Relaxed crystal structures

B4COCl6 (R3m), relaxed in HSE06+D3:
{"group": "R3m", "cell": {"a": 10.963, "c": 7.49}, "sites": [["B", "3a", 0, 0, 0], ["B", "9b", 0.0856, 0.9144, 0.9322], ["C", "3a", 0, 0, 0.2009], ["O", "3a", 0, 0, 0.3506], ["Cl", "9b", 0.1081, 0.8919, 0.7067], ["Cl", "9b", 0.155, 0.845, 0.0859]]}

Na2CO3 (C2/m), relaxed in HSE06+D3:
{"group": "C2/m", "cell": {"a": 8.723, "b": 5.24, "c": 5.894, "beta": 103.56}, "sites": [["Na", "2a", 0, 0, 0], ["Na", "2c", 0, 0, 0.5], ["Na", "4i", 0.1686, 0.5, 0.739], ["C", "4i", 0.1631, 0.5, 0.249], ["O", "8j", 0.1013, 0.2893, 0.2922], ["O", "4i", 0.2857, 0.5, 0.1659]]}

Ag2CO3 (P21/m), relaxed in HSE06+D3:
{"group": "P2_1/m", "cell": {"a": 4.858, "b": 9.586, "c": 3.199, "beta": 87.08}, "sites": [["Ag", "4f", 0.206, 0.0742, 0.2701], ["C", "2e", 0.7219, 0.25, 0.7206], ["O", "2e", 0.9678, 0.25, 0.5504], ["O", "4f", 0.6005, 0.1349, 0.8056]]}

KAgCO3 (P-6), relaxed in HSE06+D3:
{"group": "P-6", "cell": {"a": 5.38, "c": 3.605}, "sites": [["K", "1b", 0, 0, 0.5], ["Ag", "1e", "2/3", "1/3", 0], ["C", "1c", "1/3", "2/3", 0], ["O", "3j", 0.2947, 0.4118, 0]]}

Na2Cd(CO3)2 (R-3), relaxed in HSE06+D3:
{"group": "R-3", "cell": {"a": 4.997, "c": 17.26}, "sites": [["Cd", "3a", 0, 0, 0], ["Na", "6c", 0, 0, 0.1887], ["C", "6c", 0, 0, 0.4155], ["O", "18f", 0.2933, 0.3928, 0.0834]]}

Na3O(CN) (P4mm), relaxed in HSE06+D3:
{"group": "P4mm", "cell": {"a": 4.378, "c": 4.546}, "sites": [["O", "1a", 0, 0, 0], ["Na", "1a", 0, 0, 0.4974], ["Na", "2c", 0.5, 0, -0.0113], ["C", "1b", 0.5, 0.5, 0.3865], ["N", "1b", 0.5, 0.5, 0.643]]}

Ba2O(CN2) (R-3m), relaxed in HSE06+D3:
{"group": "R-3m", "cell": {"a": 4.051, "c": 24.998}, "sites": [["O", "3a", 0, 0, 0], ["C", "3b", 0, 0, 0.5], ["Ba", "6c", 0, 0, 0.272], ["N", "6c", 0, 0, 0.4511]]}

Ba3O2(CN2) (P-3m1), relaxed in HSE06+D3:
{"group": "P-3m1", "cell": {"a": 3.986, "c": 11.51}, "sites": [["Ba", "1a", 0, 0, 0], ["O", "2d", "1/3", "2/3", 0.1337], ["Ba", "2d", "1/3", "2/3", 0.7318], ["N", "2c", 0, 0, 0.3938], ["C", "1b", 0, 0, 0.5]]}

Sr3O2(CN2) (P-3m1), relaxed in r2SCAN:
{"group": "P-3m1", "cell": {"a": 3.753, "c": 11.067}, "sites": [["Sr", "1a", 0, 0, 0], ["O", "2d", "1/3", "2/3", 0.1321], ["Sr", "2d", "1/3", "2/3", 0.7352], ["N", "2c", 0, 0, 0.3892], ["C", "1b", 0, 0, 0.5]]}

Ba2O(CN2) (R-3m), relaxed in HSE06+D3:
{"group": "R-3m", "cell": {"a": 4.054, "c": 49.914}, "sites": [["Ba", "3a", 0, 0, 0], ["Ba", "3b", 0, 0, 0.5], ["Ba", "6c", 0, 0, 0.2724], ["O", "6c", 0, 0, 0.3637], ["N", "6c", 0, 0, 0.0892], ["C", "6c", 0, 0, 0.1137], ["N", "6c", 0, 0, 0.1382]]}
